Relaxed structures from a DFT study of Li on Al's site paired with one Al vacancy in LiAl (Fd-3m)

They can include metastable forms and reference structures, such as a clean host or a free molecule. Learned potentials proposed many of the starting structures, and made any amorphous part.

A periodic cell (Al52Li55), relaxed in r2SCAN:
107
Lattice="0 9.5155 9.5155 9.5155 0 9.5155 9.5155 9.5155 0" pbc="T T T"
Al 6.327 6.319 0.031
Al 9.521 9.516 0.009
Li 1.618 1.597 1.538
Al 4.652 4.696 1.647
Al 7.95 7.948 1.601
Al 0.076 3.151 3.216
Li 6.285 3.169 3.195
Li 6.3 6.332 3.166
Al 12.687 9.567 3.241
Li 9.704 9.704 3.242
Al 2.989 2.875 3.342
Li 4.678 4.628 4.725
Al 1.608 4.814 4.707
Al 11.097 7.9 4.734
Li 7.972 7.956 4.75
Al 7.91 11.119 4.732
Al 4.837 1.514 4.769
Al 7.918 4.76 4.754
Al 4.762 7.952 4.759
Li 12.561 9.603 6.225
Li 9.627 12.585 6.211
Li 12.624 12.596 6.222
Al 9.494 3.18 6.326
Al 6.34 6.331 6.331
Li 9.512 6.33 6.343
Al 12.672 6.345 6.338
Li 3.176 6.361 6.332
Al 3.17 9.516 6.346
Al 9.567 9.572 6.303
Al 6.348 12.685 6.335
Li 6.369 3.174 6.365
Al 0.02 6.339 6.356
Li 6.357 9.529 6.352
Li 14.2 11.134 7.844
Al 7.95 1.58 7.95
Al 11.112 4.732 7.923
Al 4.748 4.753 7.907
Li 7.943 4.771 7.946
Al 1.574 7.941 7.944
Li 4.775 7.931 7.945
Al 7.946 7.943 7.908
Al 14.261 7.935 7.927
Li 11.086 7.959 7.924
Al 4.75 11.114 7.926
Li 7.964 11.103 7.927
Li 11.156 14.189 7.856
Al 7.947 14.252 7.92
Al 11.085 11.096 7.979
Al 6.333 3.176 9.498
Al 3.177 6.332 9.5
Li 6.349 6.341 9.509
Al 9.533 6.335 9.521
Li 12.694 6.318 9.525
Al 6.353 9.525 9.517
Li 9.493 9.521 9.536
Al 12.673 9.534 9.506
Li 15.867 9.523 9.5
Li 6.306 12.72 9.51
Al 9.511 12.677 9.534
Li 12.691 12.683 9.517
Li 9.509 15.83 9.523
Li 9.57 3.134 9.557
Li 3.142 9.567 9.55
Al 7.954 4.723 11.116
Li 11.16 4.724 11.146
Li 7.936 7.924 11.079
Li 14.255 7.944 11.08
Al 4.735 7.95 11.104
Al 11.11 7.951 11.1
Al 7.898 11.113 11.109
Li 11.085 11.087 11.081
Al 14.274 11.102 11.096
Li 17.465 11.126 11.131
Al 11.104 14.268 11.103
Li 14.283 14.284 11.078
Li 11.112 17.454 11.138
Li 4.794 11.145 11.163
Li 7.854 14.202 11.17
Al 6.346 6.342 12.68
Li 9.527 6.336 12.664
Al 12.683 6.386 12.68
Li 6.35 9.47 12.678
Al 9.493 9.532 12.671
Li 12.684 9.524 12.682
Al 15.857 9.521 12.683
Li 9.517 12.687 12.686
Al 12.689 12.687 12.687
Li 15.834 12.708 12.685
Al 9.502 15.833 12.69
Li 12.705 15.847 12.689
Li 7.848 11.146 14.205
Al 7.947 7.914 14.28
Li 11.079 7.933 14.255
Al 11.094 11.101 14.274
Li 14.284 11.094 14.276
Li 11.089 14.285 14.279
Al 14.278 14.282 14.28
Li 17.495 14.258 14.257
Li 14.264 17.485 14.292
Li 12.696 12.696 15.844
Li 9.489 9.523 15.864
Li 15.876 15.859 15.87
Al 15.887 19.019 15.882
Li 11.101 11.123 17.435
Li 14.26 14.283 17.436
Li 17.458 17.431 17.479
Al 12.703 12.695 19.006

A periodic cell (Al52Li55), relaxed in r2SCAN:
107
Lattice="0 9.5155 9.5155 9.5155 0 9.5155 9.5155 9.5155 0" pbc="T T T"
Al 0.011 0.005 0.011
Al 3.189 3.173 0.014
Li 1.605 1.6 1.587
Al 4.694 4.748 1.6
Al 7.941 7.938 1.576
Al 3.148 3.002 3.196
Al 0.058 3.157 3.213
Li 6.258 3.163 3.191
Li 6.322 6.342 3.16
Al 9.52 6.345 3.19
Al 6.349 9.517 3.167
Li 9.592 9.58 3.15
Li 4.739 4.681 4.733
Al 1.608 4.766 4.711
Al 7.93 11.112 4.741
Al 4.731 1.481 4.803
Al 7.92 4.765 4.761
Al 4.762 7.945 4.758
Li 7.938 7.921 4.754
Al 11.142 7.981 4.779
Li 11.298 10.925 4.991
Li 3.185 3.213 6.265
Al 9.497 3.177 6.329
Al 0.026 6.335 6.348
Al 6.338 6.329 6.341
Li 3.168 6.351 6.325
Li 9.542 6.355 6.345
Al 6.347 12.684 6.34
Li 9.532 12.678 6.304
Li 6.338 3.138 6.375
Li 6.363 9.528 6.351
Al 9.467 9.518 6.355
Li 14.057 10.988 7.709
Li 11.218 8.069 7.806
Al 7.96 1.58 7.947
Al 11.112 4.719 7.932
Al 4.755 4.765 7.915
Li 7.946 4.763 7.944
Al 1.577 7.941 7.941
Li 4.764 7.93 7.946
Al 7.919 7.916 7.921
Al 14.236 7.967 7.901
Al 4.75 11.111 7.934
Al 11.116 11.074 7.893
Li 11.159 14.198 7.866
Al 7.932 14.276 7.923
Li 7.937 11.109 7.952
Al 3.177 6.325 9.495
Li 6.344 6.33 9.513
Li 12.675 6.349 9.499
Al 9.548 6.352 9.502
Al 15.848 6.352 9.516
Al 6.358 9.507 9.509
Li 9.52 9.513 9.497
Al 12.671 9.537 9.543
Li 15.84 9.535 9.473
Li 6.327 12.725 9.506
Al 9.52 12.67 9.511
Li 12.701 12.653 9.492
Al 15.826 12.671 9.476
Li 9.516 15.826 9.517
Li 9.568 3.129 9.563
Li 3.128 9.577 9.568
Al 7.94 4.727 11.111
Li 11.131 4.748 11.124
Al 4.74 7.933 11.079
Li 7.943 7.921 11.088
Al 11.105 7.949 11.112
Li 14.258 7.931 11.088
Li 4.85 11.118 11.108
Al 7.903 11.099 11.101
Li 11.073 11.098 11.089
Al 14.278 11.101 11.107
Li 17.444 11.135 11.109
Al 11.108 14.269 11.102
Li 14.28 14.278 11.085
Li 11.116 17.429 11.108
Li 7.866 14.222 11.158
Li 9.529 6.323 12.678
Al 12.681 6.36 12.682
Li 6.312 9.458 12.712
Al 9.496 9.53 12.673
Li 12.682 9.53 12.675
Al 3.205 9.55 12.654
Li 9.509 12.692 12.679
Al 12.69 12.684 12.687
Li 15.843 12.7 12.695
Li 12.703 15.877 12.719
Al 15.837 15.878 12.698
Li 11.083 7.936 14.248
Li 7.857 11.154 14.197
Al 7.955 7.916 14.278
Al 11.094 11.104 14.271
Li 14.281 11.094 14.274
Li 11.083 14.27 14.27
Al 14.277 14.272 14.279
Li 17.465 14.278 14.252
Li 14.117 17.609 14.431
Li 12.696 12.698 15.843
Al 6.406 9.51 15.871
Li 9.491 9.528 15.857
Al 12.685 9.518 15.86
Al 12.674 15.821 15.858
Li 15.842 15.891 15.859
Li 11.103 11.129 17.437
Li 14.261 14.274 17.458
Li 17.475 17.435 17.47

A periodic cell (Al52Li55), relaxed in r2SCAN:
107
Lattice="0 9.5155 9.5155 9.5155 0 9.5155 9.5155 9.5155 0" pbc="T T T"
Al 0.002 0.01 0.013
Al 3.187 3.189 0.013
Al 4.753 4.798 1.483
Al 7.934 7.934 1.61
Li 1.639 1.621 1.684
Li 3.322 3.343 3.215
Al 3.225 6.273 3.212
Li 9.625 9.627 3.193
Al 9.496 12.672 3.203
Li 6.234 3.268 3.27
Li 6.232 6.237 3.283
Al 4.698 1.494 4.74
Al 1.518 4.732 4.727
Al 11.12 7.913 4.736
Al 7.898 11.116 4.742
Al 7.996 4.776 4.776
Li 7.947 7.927 4.765
Al 4.752 7.958 4.763
Al 11.319 11.236 4.778
Li 3.299 3.292 6.24
Li 6.233 3.283 6.23
Li 3.262 6.239 6.236
Al 0.012 6.333 6.333
Al 6.31 6.288 6.303
Al 15.832 9.528 6.333
Al 9.574 9.578 6.263
Al 6.332 12.673 6.349
Li 9.494 12.669 6.318
Li 9.55 6.345 6.354
Al 12.671 6.335 6.351
Li 12.7 9.449 6.351
Al 3.169 9.518 6.351
Li 6.334 9.536 6.35
Al 7.919 1.596 7.921
Al 11.101 4.724 7.948
Li 7.929 4.75 7.925
Al 1.587 7.925 7.929
Li 4.759 7.904 7.936
Al 7.926 7.927 7.896
Al 14.287 7.924 7.931
Li 11.058 7.966 7.914
Al 4.735 11.108 7.949
Li 7.965 11.063 7.917
Al 11.13 11.122 7.871
Li 14.221 11.165 7.86
Li 11.162 14.215 7.861
Al 7.934 14.267 7.919
Al 4.777 4.78 7.997
Al 6.34 3.176 9.514
Li 6.373 6.35 9.522
Al 9.512 6.348 9.507
Li 12.66 6.355 9.471
Al 6.354 9.518 9.512
Li 9.529 9.529 9.505
Al 12.676 9.529 9.497
Li 15.861 9.515 9.499
Li 6.343 12.684 9.489
Al 9.52 12.668 9.509
Li 12.678 12.678 9.515
Li 9.498 15.84 9.511
Al 12.686 15.849 9.514
Al 6.361 15.864 9.511
Li 9.571 3.09 9.593
Li 3.114 9.571 9.594
Al 7.938 4.74 11.096
Li 11.101 4.775 11.124
Al 4.756 7.915 11.082
Li 7.943 7.946 11.08
Al 11.117 7.913 11.121
Li 14.254 7.892 11.092
Al 7.914 11.108 11.11
Li 11.09 11.088 11.107
Al 14.272 11.101 11.095
Li 17.429 11.096 11.122
Al 11.099 14.27 11.098
Li 14.284 14.285 11.067
Li 11.092 17.426 11.118
Li 4.815 11.151 11.173
Li 7.851 14.212 11.171
Al 6.35 6.339 12.675
Li 9.484 6.338 12.686
Li 6.318 9.478 12.687
Al 9.501 9.522 12.681
Li 12.691 9.518 12.676
Al 15.837 9.513 12.688
Li 9.516 12.689 12.69
Al 12.692 12.693 12.68
Li 15.848 12.698 12.684
Al 9.514 15.838 12.696
Li 12.696 15.855 12.683
Al 12.713 18.976 12.7
Li 7.859 11.163 14.218
Al 7.926 7.933 14.284
Li 11.115 7.915 14.253
Al 11.107 11.105 14.274
Li 14.26 11.099 14.273
Li 11.091 14.27 14.284
Al 14.274 14.274 14.281
Li 17.457 14.262 14.265
Li 14.27 17.447 14.279
Li 9.502 9.527 15.858
Al 9.513 12.691 15.852
Li 12.698 12.7 15.876
Li 15.868 15.856 15.865
Li 11.108 11.116 17.445
Li 17.45 17.456 17.438
Li 14.263 14.287 17.467

A periodic cell (Al52Li55), relaxed in r2SCAN:
107
Lattice="0 9.5155 9.5155 9.5155 0 9.5155 9.5155 9.5155 0" pbc="T T T"
Al 0.016 0.016 0.016
Al 6.328 6.326 0.005
Al 4.708 4.733 1.576
Al 7.945 7.947 1.588
Li 1.689 1.675 1.689
Li 6.305 6.319 3.173
Li 9.677 9.678 3.184
Li 4.603 4.516 4.59
Al 11.444 11.404 4.562
Al 4.717 1.576 4.708
Al 1.61 4.708 4.684
Al 7.935 4.758 4.748
Al 4.749 7.937 4.745
Al 11.115 7.889 4.718
Al 7.89 11.118 4.723
Li 7.981 7.966 4.752
Al 9.63 9.632 6.205
Al 6.315 0.018 6.322
Li 6.329 3.172 6.32
Al 0.026 6.314 6.314
Li 3.169 6.318 6.298
Al 6.334 6.32 6.303
Li 9.524 6.326 6.324
Al 12.664 6.333 6.334
Li 6.329 9.531 6.326
Li 12.65 9.527 6.279
Li 9.55 12.645 6.265
Al 6.334 12.666 6.332
Li 12.708 12.699 6.383
Al 7.94 1.578 7.932
Al 11.101 4.728 7.917
Al 4.77 4.772 7.925
Li 7.944 4.757 7.925
Al 1.573 7.939 7.931
Li 4.761 7.929 7.931
Al 14.266 7.929 7.912
Al 7.949 7.957 7.877
Li 11.055 7.971 7.883
Al 4.734 11.107 7.915
Li 7.975 11.058 7.893
Al 11.106 11.106 7.927
Li 14.222 11.122 7.878
Li 11.128 14.22 7.887
Al 7.933 14.255 7.908
Al 6.333 3.176 9.486
Al 3.172 6.331 9.487
Al 9.531 6.336 9.502
Li 12.671 6.324 9.49
Li 6.363 6.353 9.473
Al 6.337 9.54 9.51
Li 9.518 9.523 9.515
Al 12.664 9.525 9.494
Li 15.86 9.503 9.483
Li 6.311 12.678 9.493
Al 9.512 12.664 9.509
Li 12.684 12.682 9.502
Li 9.489 15.839 9.501
Li 9.59 3.106 9.59
Li 3.125 9.595 9.592
Al 7.925 4.751 11.069
Al 4.757 7.912 11.061
Li 7.932 7.933 11.064
Al 11.102 7.928 11.098
Li 14.253 7.92 11.057
Al 7.918 11.097 11.089
Li 11.088 11.086 11.093
Al 14.272 11.097 11.081
Li 17.423 11.093 11.098
Li 7.86 14.21 11.131
Al 11.095 14.27 11.083
Li 14.287 14.286 11.054
Li 11.093 17.42 11.107
Li 11.214 4.663 11.194
Li 4.693 11.274 11.268
Al 6.343 6.34 12.661
Li 9.518 6.299 12.673
Al 12.692 6.364 12.671
Li 6.295 9.497 12.664
Al 9.493 9.522 12.66
Li 12.693 9.505 12.666
Al 15.837 9.509 12.675
Li 6.372 12.694 12.685
Li 9.509 12.69 12.672
Al 12.691 12.693 12.665
Li 15.853 12.704 12.668
Al 18.971 12.691 12.701
Al 9.497 15.827 12.68
Li 12.706 15.854 12.671
Al 12.72 18.953 12.706
Li 11.083 7.943 14.244
Li 7.871 11.136 14.203
Al 7.929 7.926 14.265
Al 11.1 11.102 14.256
Li 14.263 11.104 14.259
Li 11.094 14.272 14.267
Al 14.276 14.272 14.27
Li 17.44 14.268 14.269
Li 14.273 17.439 14.288
Li 9.492 9.522 15.847
Al 12.68 9.513 15.846
Al 9.499 12.688 15.832
Li 12.698 12.701 15.861
Li 15.87 15.863 15.863
Li 11.102 11.115 17.426
Li 14.274 14.292 17.423
Li 17.45 17.445 17.44
Al 12.711 12.71 18.966

A periodic cell (Al52Li55), relaxed in r2SCAN:
107
Lattice="0 9.5155 9.5155 9.5155 0 9.5155 9.5155 9.5155 0" pbc="T T T"
Al 0.017 0.016 0
Li 4.662 4.816 1.512
Li 1.602 1.595 1.607
Al 7.947 7.931 1.573
Li 3.17 3.191 3.069
Li 6.268 6.294 3.085
Li 9.57 9.572 3.117
Al 6.335 3.175 3.164
Al 3.151 6.354 3.243
Al 4.755 1.585 4.741
Li 4.749 4.744 4.75
Al 7.919 4.752 4.743
Li 7.93 7.928 4.728
Al 11.108 7.938 4.738
Al 7.933 11.108 4.745
Al 1.587 4.753 4.754
Al 4.752 7.914 4.755
Li 11.114 11.109 4.752
Li 6.357 3.147 6.329
Al 6.345 6.342 6.345
Li 3.149 6.353 6.327
Al 3.189 9.509 6.338
Li 6.332 9.524 6.342
Li 9.505 12.702 6.33
Al 12.688 12.686 6.347
Al 9.524 15.846 6.348
Al 9.53 3.191 6.355
Li 9.553 6.331 6.364
Al 9.53 9.497 6.357
Li 12.705 9.479 6.355
Al 15.842 9.506 6.362
Al 7.939 1.579 7.938
Li 7.938 4.734 7.939
Al 4.76 4.757 7.926
Al 1.58 7.941 7.932
Li 4.746 7.94 7.942
Al 7.925 7.926 7.928
Al 4.738 11.102 7.947
Li 7.919 11.111 7.941
Al 11.101 11.104 7.924
Li 14.282 11.104 7.926
Al 7.933 14.276 7.936
Li 11.101 14.268 7.927
Al 11.168 4.773 7.986
Al 14.244 7.876 7.976
Li 11.226 7.8 8.055
Li 6.351 6.34 9.53
Al 9.483 6.338 9.514
Al 6.344 9.51 9.513
Li 9.541 9.49 9.524
Al 12.684 9.549 9.517
Li 15.853 9.474 9.508
Al 3.154 12.611 9.483
Al 9.521 12.683 9.516
Li 12.688 12.678 9.515
Al 15.858 12.688 9.52
Li 6.258 12.77 9.549
Al 6.405 15.863 9.503
Li 9.5 15.872 9.497
Al 12.688 15.857 9.517
Li 9.607 3.117 9.562
Li 3.098 9.584 9.56
Li 11.224 4.871 10.978
Li 14.127 7.782 10.962
Al 7.937 4.745 11.105
Al 4.749 7.94 11.106
Li 7.928 7.931 11.108
Al 11.147 7.873 11.074
Li 4.763 11.094 11.101
Al 7.918 11.109 11.102
Li 11.099 11.105 11.111
Al 14.275 11.104 11.1
Li 17.441 11.102 11.107
Li 7.936 14.264 11.102
Al 11.101 14.272 11.101
Li 14.273 14.271 11.101
Li 11.103 17.44 11.107
Al 9.525 3.195 12.682
Al 6.344 6.338 12.673
Li 9.539 6.333 12.685
Li 6.348 9.518 12.703
Al 9.531 9.501 12.666
Li 12.686 9.477 12.673
Al 15.838 9.489 12.662
Li 9.504 12.67 12.697
Al 12.692 12.686 12.682
Li 15.869 12.697 12.692
Al 9.518 15.858 12.684
Li 12.7 15.866 12.7
Al 12.696 19.024 12.693
Al 7.93 7.923 14.272
Li 11.087 7.939 14.289
Li 7.929 11.098 14.272
Al 11.107 11.098 14.273
Li 14.279 11.1 14.269
Li 11.1 14.261 14.264
Al 14.276 14.273 14.268
Li 17.442 14.27 14.275
Li 14.286 17.448 14.265
Al 12.679 15.86 15.819
Li 9.498 9.514 15.858
Li 12.698 12.706 15.902
Al 15.84 12.695 15.881
Li 15.851 15.862 15.895
Li 11.096 11.081 17.404
Li 17.468 17.459 17.441
Li 14.138 14.403 17.562

A periodic cell (Al52Li55), relaxed in r2SCAN:
107
Lattice="0 9.5155 9.5155 9.5155 0 9.5155 9.5155 9.5155 0" pbc="T T T"
Li 1.606 1.547 1.596
Li 4.796 4.737 1.595
Al 7.93 7.929 1.571
Li 2.999 3.345 2.907
Li 6.285 6.293 3.115
Li 9.565 9.573 3.114
Al 4.73 1.613 4.714
Li 4.717 4.731 4.724
Al 7.918 4.752 4.741
Al 4.74 7.909 4.735
Li 7.927 7.932 4.729
Al 11.107 7.94 4.741
Al 7.95 11.118 4.735
Li 11.128 11.142 4.723
Al 1.589 4.755 4.786
Al 6.334 0.009 6.344
Li 6.353 3.149 6.33
Al 6.346 6.341 6.344
Li 9.525 6.334 6.334
Li 3.16 6.363 6.337
Al 3.179 9.512 6.338
Li 6.342 9.517 6.341
Al 9.518 9.512 6.344
Li 12.71 9.505 6.33
Al 6.346 12.679 6.338
Li 9.496 12.699 6.337
Al 12.686 12.688 6.358
Al 9.521 15.853 6.355
Al 11.13 4.729 7.897
Al 4.758 4.758 7.926
Al 1.579 7.943 7.936
Li 4.751 7.948 7.937
Al 7.951 7.907 7.947
Al 4.738 11.121 7.944
Li 7.911 11.108 7.937
Al 11.101 11.101 7.926
Li 14.274 11.099 7.93
Al 7.916 14.279 7.936
Li 11.101 14.273 7.923
Al 7.96 1.604 7.955
Li 7.971 4.737 7.969
Li 11.122 7.888 7.969
Al 14.255 7.899 7.956
Al 3.175 6.343 9.515
Li 6.337 6.346 9.522
Al 0.008 9.519 9.514
Al 6.346 9.513 9.517
Li 9.513 9.521 9.522
Al 12.683 9.526 9.517
Li 15.872 9.503 9.497
Li 3.112 9.586 9.549
Li 6.273 12.745 9.548
Al 9.516 12.684 9.515
Li 12.689 12.685 9.512
Al 15.848 12.69 9.517
Al 6.34 15.85 9.514
Li 9.501 15.873 9.495
Al 9.569 6.289 9.555
Li 9.738 3.251 9.712
Li 12.607 6.12 9.713
Al 7.907 4.742 11.107
Al 4.746 7.943 11.105
Li 7.959 7.9 11.098
Li 14.239 7.907 11.091
Al 11.116 7.952 11.107
Li 4.736 11.122 11.12
Al 7.916 11.113 11.105
Li 11.103 11.096 11.102
Al 14.274 11.101 11.098
Li 17.467 11.135 11.092
Li 7.931 14.268 11.1
Al 11.1 14.274 11.1
Li 14.278 14.271 11.102
Li 11.106 17.443 11.1
Li 9.642 6.216 12.577
Al 9.538 3.207 12.672
Al 6.337 6.342 12.671
Al 12.651 6.319 12.671
Li 6.344 9.515 12.702
Al 9.517 9.521 12.671
Li 12.685 9.509 12.701
Al 15.859 9.515 12.678
Al 6.36 12.681 12.693
Li 9.506 12.674 12.694
Al 12.689 12.685 12.684
Li 15.865 12.689 12.701
Al 9.515 15.859 12.683
Li 12.7 15.868 12.694
Al 12.693 19.014 12.693
Al 7.948 7.91 14.25
Li 11.09 7.911 14.252
Li 7.93 11.095 14.269
Al 11.097 11.098 14.271
Li 14.283 11.091 14.275
Li 11.105 14.27 14.273
Al 14.276 14.277 14.271
Li 17.463 14.284 14.253
Li 14.279 17.445 14.268
Al 9.512 12.698 15.842
Al 12.677 15.862 15.842
Li 9.498 9.505 15.868
Li 12.702 12.673 15.866
Li 15.869 15.876 15.868
Li 11.088 11.125 17.436
Li 14.249 14.286 17.437
Li 17.442 17.448 17.453
Al 12.678 12.695 19.011

A periodic cell (Al52Li55), relaxed in r2SCAN:
107
Lattice="0 9.5155 9.5155 9.5155 0 9.5155 9.5155 9.5155 0" pbc="T T T"
Al 0.022 0.021 0.009
Al 6.322 6.322 0.008
Al 7.929 7.929 1.575
Li 1.686 1.685 1.675
Li 4.658 4.658 1.674
Li 6.264 6.264 3.112
Li 9.594 9.595 3.111
Li 4.63 4.629 4.629
Li 11.23 11.23 4.629
Al 4.715 1.628 4.692
Al 1.628 4.714 4.691
Al 7.932 4.753 4.746
Al 4.753 7.932 4.747
Li 7.93 7.929 4.728
Al 11.105 7.927 4.746
Al 7.927 11.105 4.746
Al 6.324 0.02 6.329
Li 6.335 3.155 6.306
Al 9.514 3.186 6.339
Al 0.019 6.323 6.329
Li 3.155 6.334 6.305
Al 6.329 6.329 6.325
Li 9.527 6.332 6.343
Al 12.673 6.344 6.339
Al 3.185 9.514 6.339
Li 6.332 9.526 6.343
Al 9.53 9.529 6.325
Li 12.703 9.524 6.305
Al 6.344 12.673 6.339
Li 9.524 12.703 6.305
Al 12.687 12.687 6.377
Al 7.94 1.587 7.934
Li 7.943 4.746 7.942
Al 11.121 4.737 7.928
Al 4.759 4.759 7.928
Al 1.587 7.939 7.934
Li 4.746 7.942 7.941
Al 7.93 7.929 7.934
Li 11.112 7.916 7.942
Al 14.272 7.919 7.934
Al 4.737 11.121 7.928
Li 7.916 11.112 7.942
Al 11.1 11.099 7.928
Li 14.278 11.095 7.934
Al 7.919 14.271 7.934
Li 11.096 14.278 7.934
Al 6.34 3.175 9.517
Al 3.175 6.34 9.517
Li 6.341 6.341 9.526
Al 9.54 6.319 9.533
Al 6.319 9.539 9.532
Li 9.517 9.517 9.527
Al 12.683 9.518 9.517
Li 15.874 9.499 9.496
Al 9.519 12.683 9.517
Li 12.687 12.687 9.507
Li 9.5 15.875 9.496
Li 9.608 3.11 9.58
Li 12.748 6.25 9.579
Li 3.11 9.608 9.579
Li 6.25 12.748 9.579
Al 7.933 4.747 11.104
Al 4.748 7.933 11.104
Li 7.929 7.929 11.09
Al 11.111 7.925 11.104
Li 14.268 7.934 11.098
Al 7.926 11.111 11.104
Li 11.102 11.101 11.101
Al 14.274 11.1 11.1
Li 17.439 11.105 11.098
Li 7.934 14.268 11.098
Al 11.1 14.274 11.1
Li 14.272 14.273 11.101
Li 11.105 17.44 11.099
Li 11.232 4.627 11.24
Li 4.627 11.231 11.239
Al 6.343 6.343 12.666
Li 9.535 6.323 12.695
Al 12.672 6.412 12.706
Li 6.324 9.535 12.696
Al 9.515 9.515 12.666
Li 12.674 9.499 12.694
Al 15.857 9.517 12.683
Al 6.412 12.672 12.706
Li 9.5 12.674 12.694
Al 12.687 12.687 12.684
Li 15.874 12.699 12.694
Al 18.962 12.701 12.704
Al 9.517 15.857 12.683
Li 12.7 15.874 12.694
Al 12.702 18.961 12.706
Al 7.929 7.929 14.265
Li 11.085 7.95 14.28
Li 7.951 11.086 14.28
Al 11.097 11.097 14.273
Li 14.275 11.098 14.27
Li 11.098 14.275 14.27
Al 14.277 14.276 14.273
Li 17.424 14.287 14.279
Li 14.289 17.423 14.28
Li 9.499 9.5 15.876
Li 12.687 12.687 15.874
Li 15.875 15.874 15.875
Li 11.1 11.1 17.407
Li 14.274 14.274 17.407
Li 17.445 17.445 17.449
Al 12.687 12.687 18.935

A periodic cell (Al52Li55), relaxed in r2SCAN:
107
Lattice="0 9.5155 9.5155 9.5155 0 9.5155 9.5155 9.5155 0" pbc="T T T"
Li 1.532 1.607 1.606
Li 4.738 4.813 1.606
Al 7.932 7.929 1.572
Al 3.665 2.68 2.678
Li 6.31 6.304 3.128
Li 9.556 9.551 3.128
Al 9.513 6.347 3.176
Al 6.346 9.514 3.175
Li 4.637 4.628 4.626
Li 11.233 11.224 4.626
Al 1.67 4.675 4.674
Al 7.888 4.732 4.731
Al 4.747 7.926 4.746
Al 11.128 7.972 4.731
Al 7.934 11.113 4.746
Li 4.738 1.607 4.811
Li 7.932 7.928 4.753
Li 6.31 3.129 6.303
Al 9.513 3.177 6.346
Al 0.023 6.322 6.32
Li 3.139 6.311 6.31
Al 6.32 6.33 6.329
Li 9.521 6.34 6.338
Al 12.683 6.348 6.346
Al 3.187 9.52 6.332
Li 6.344 9.516 6.334
Al 9.53 9.54 6.329
Li 12.731 9.551 6.303
Al 6.34 12.673 6.332
Li 9.549 12.721 6.31
Al 12.672 12.704 6.397
Al 7.931 1.573 7.927
Al 4.748 4.748 7.925
Li 7.932 4.754 7.927
Al 7.922 7.938 7.936
Li 11.106 7.928 7.927
Al 14.287 7.929 7.927
Al 1.611 7.95 7.949
Al 4.753 11.107 7.901
Al 11.112 11.113 7.925
Li 14.271 11.105 7.935
Al 7.91 14.25 7.949
Li 11.092 14.283 7.95
Al 11.127 4.732 7.971
Li 4.738 7.958 7.957
Li 7.902 11.122 7.957
Li 9.556 3.129 9.549
Al 6.345 3.176 9.513
Al 3.187 6.334 9.519
Li 6.344 6.336 9.515
Al 9.53 6.33 9.539
Li 12.731 6.304 9.549
Al 0.004 9.515 9.513
Li 9.524 9.516 9.514
Al 12.684 9.515 9.513
Li 15.883 9.493 9.492
Al 3.222 12.638 9.508
Al 9.526 12.673 9.519
Li 12.675 12.7 9.512
Al 6.345 15.857 9.513
Li 9.496 15.88 9.488
Al 6.306 9.554 9.553
Li 3.237 9.706 9.705
Li 6.154 12.623 9.705
Al 7.934 4.748 11.111
Al 4.754 7.902 11.105
Al 11.112 7.926 11.111
Li 14.271 7.936 11.104
Li 7.902 7.958 11.121
Al 7.958 11.107 11.105
Li 11.1 11.096 11.094
Al 14.277 11.099 11.097
Li 17.44 11.105 11.103
Li 7.926 14.255 11.086
Al 11.097 14.279 11.095
Li 14.28 14.276 11.095
Li 11.121 17.45 11.086
Li 11.233 4.627 11.222
Al 3.222 9.51 12.637
Li 6.154 9.706 12.622
Al 6.351 12.638 12.637
Al 6.34 6.333 12.672
Li 9.549 6.311 12.72
Al 12.672 6.398 12.702
Al 9.526 9.52 12.671
Li 12.675 9.513 12.699
Li 9.523 12.686 12.685
Al 12.687 12.689 12.687
Li 15.863 12.7 12.699
Al 18.978 12.704 12.702
Li 12.689 15.853 12.685
Al 7.91 7.95 14.248
Li 11.092 7.951 14.282
Li 7.926 11.087 14.254
Al 11.097 11.096 14.277
Li 14.28 11.096 14.274
Li 11.101 14.275 14.274
Al 14.28 14.279 14.278
Li 17.425 14.283 14.282
Li 14.289 17.45 14.254
Al 6.345 9.515 15.855
Li 9.496 9.49 15.878
Li 12.689 12.686 15.851
Li 15.886 15.88 15.878
Li 11.121 11.087 17.448
Li 14.289 14.255 17.448
Li 17.452 17.439 17.437
